Relaxed structures: Fm-3m KF(100) on Pm-3m SrTiO3(100)

1 cell of KF(100) on 1 of SrTiO3(100), with [01-1] along [010]; the film is strained by +4.6% and +4.6% in the plane and −1.5% along its normal. The learned potential PET-MAD placed the film on the substrate, for up to three pairs of terminations. DFT then relaxed up to 6 Å on each side of the interface, with the rest of the substrate held and the rest of the film rigid, and the same atoms of each slab alone.

The interface (7 F, 7 K, 15 O, 5 Sr and 5 Ti atoms), relaxed in r2SCAN+rVV10:
39
Lattice="3.902 0 0 0 3.902 0 0 0 50.4" pbc="T T F"
O 1.948 1.948 7.62
Sr 0.004 0.002 7.828
Ti 1.952 1.952 9.52
O 3.901 1.949 9.566
O 1.95 3.9 9.565
O 1.95 1.949 11.531
Sr 0.002 0.001 11.574
O 1.951 0 13.466
O 0 1.951 13.466
Ti 1.951 1.951 13.466
Sr 0 0 15.417
O 1.951 1.951 15.417
O 1.951 0 17.368
O 0 1.951 17.368
Ti 1.951 1.951 17.368
Sr 0 0 19.319
O 1.951 1.951 19.319
Ti 1.981 1.958 21.256
O 3.887 1.95 21.26
O 1.935 3.9 21.259
O 1.933 1.942 23.214
Sr 0.026 0.017 23.252
O 3.871 1.938 25.128
Ti 2.011 1.994 25.11
O 1.928 3.883 25.128
K 0.01 0.008 27.118
F 1.941 1.943 27.174
F 0.008 0.002 29.774
K 1.959 1.951 29.771
F 1.964 1.95 32.373
K 0.013 3.901 32.373
K 1.964 1.95 34.971
F 0.013 3.901 34.971
F 1.964 1.95 37.569
K 0.013 3.901 37.569
F 0.01 0 40.188
K 1.974 1.958 40.175
F 1.964 1.948 42.759
K 0.013 3.901 42.778

The strained slab of Fm-3m KF(100) alone (7 F and 7 K atoms), relaxed in r2SCAN+rVV10:
14
Lattice="3.902 0 0 0 3.902 0 0 0 28.8" pbc="T T F"
F 1.961 1.948 6.608
K 0.006 3.898 6.59
F 0.011 0 9.189
K 1.962 1.952 9.198
F 1.971 1.943 11.806
K 0.02 3.894 11.806
K 1.971 1.943 14.404
F 0.02 3.894 14.404
F 1.971 1.943 17.001
K 0.02 3.894 17.001
K 1.981 1.951 19.607
F 0.017 3.896 19.62
F 1.97 1.941 22.192
K 0.02 3.894 22.21

The interface (7 F, 7 K, 15 O, 5 Sr and 5 Ti atoms), relaxed in r2SCAN+rVV10:
39
Lattice="3.902 0 0 0 3.902 0 0 0 50.4" pbc="T T F"
O 1.989 0.034 7.372
O 0.046 1.979 7.378
Ti 1.89 1.905 7.465
Sr 3.867 3.886 9.206
O 1.97 1.957 9.306
O 1.979 0.001 11.257
Ti 1.908 1.948 11.274
O 0.022 1.952 11.256
Sr 0 0 13.196
O 1.951 1.951 13.196
O 1.951 0 15.147
O 0 1.951 15.147
Ti 1.951 1.951 15.147
Sr 0 0 17.098
O 1.951 1.951 17.098
O 1.951 0 19.049
O 0 1.951 19.049
Ti 1.951 1.951 19.049
Sr 0 0.001 20.957
O 1.951 1.952 20.993
O 1.95 0.001 22.948
O 3.901 1.952 22.948
Ti 1.951 1.953 22.981
Sr 0 0.002 24.724
O 1.95 1.952 24.906
F 3.901 0.004 27.304
K 1.949 1.956 27.426
K 3.899 0.011 29.981
F 1.948 1.962 30.025
F 3.898 0.013 32.601
K 1.947 1.965 32.601
K 3.898 0.013 35.199
F 1.947 1.965 35.199
F 3.898 0.013 37.797
K 1.947 1.965 37.797
K 0.006 0.021 40.402
F 1.944 1.966 40.416
F 3.898 0.011 42.987
K 1.947 1.964 43.005
